Mg2SbAsTe4Br2 (Cm)

This crystal was derived from MgSbSe2I (C2/m; itself a constructed crystal) by replacing Se by Te, then replacing I by Br, then replacing 50% of the Sb by As in an ordered pattern.

We optimised the atoms and lattice with plane-wave HSE06 in VASP, keeping the symmetry. We then ran G0W0@r2SCAN (VASP) on the result.

Computing times, on virtual CPUs of a shared Intel Xeon server
Method | k-points | One run
HSE06 (VASP) | 4×4×2 | 7 min on 16 CPUs
r2SCAN (VASP) | 7×7×3 | 3.9 min on 4 CPUs
r2SCAN+rVV10 (VASP) | 7×7×3 | 12 min on 1 CPU
HSEsol (VASP) | 4×4×2 | 4.7 min on 16 CPUs
G0W0@r2SCAN (VASP) | 4×4×1 | 37 min on 16 CPUs
evGW0@r2SCAN (VASP) | 4×4×1 | 41 min on 16 CPUs
One run is the wall time to compute the 10-atom cell from scratch, at fixed geometry with those k-points, plus any analysis of its bands, orbitals and charges, which differs between methods. Semilocal runs correct the energies, forces and stresses of HSE06 (VASP) for a coarse k-mesh, and a single run's time leaves them out.

The G0W0@r2SCAN gap is rough, as its basis and k-mesh aren't fully converged. Spin-orbit coupling is left out of the properties listed below, though the crystal holds Sb and Te. The formation energy's elemental references include the Br2 molecule. The HSE06 k-mesh is coarse, which can put its gap about 0.05 eV off.

The crystal is monoclinic (Cm). Its primitive cell in JSON:
{"lattice_angstrom": [[7.1676, -2.0286, 0.2188], [7.1676, 2.0286, 0.2188], [0.0131, 0.0, 10.8758]], "species": ["Mg", "Mg", "Te", "Te", "Te", "Te", "As", "Sb", "Br", "Br"], "fractional": [[0.008, 0.008, 0.0042], [0.9926, 0.9926, 0.5016], [0.0795, 0.0795, 0.7527], [0.9127, 0.9127, 0.2441], [0.3667, 0.3667, 0.9454], [0.6462, 0.6462, 0.0622], [0.2994, 0.2994, 0.1711], [0.7125, 0.7125, 0.8176], [0.3843, 0.3843, 0.5843], [0.5981, 0.5981, 0.4169]]}

Property | HSE06 | G0W0@r2SCAN
Band gap (eV) | 1.56 | 1.84
Formation energy (eV/atom) | −0.684 | n/a
Volume per atom (Å³) | 31.63 | n/a

In HSE06 the valence edge is mainly Te p. The self-consistent evGW0@r2SCAN in the program VASP gives a band gap of 1.93 eV. GAM typically makes a semiconductor's gap 0.7 eV too narrow. GAM in the program VASP disagrees on the band gap, giving 0.49 eV.

At 0 K, the machine-learned potential MACE-MPA-0 finds no imaginary vibration in a supercell of 40 atoms.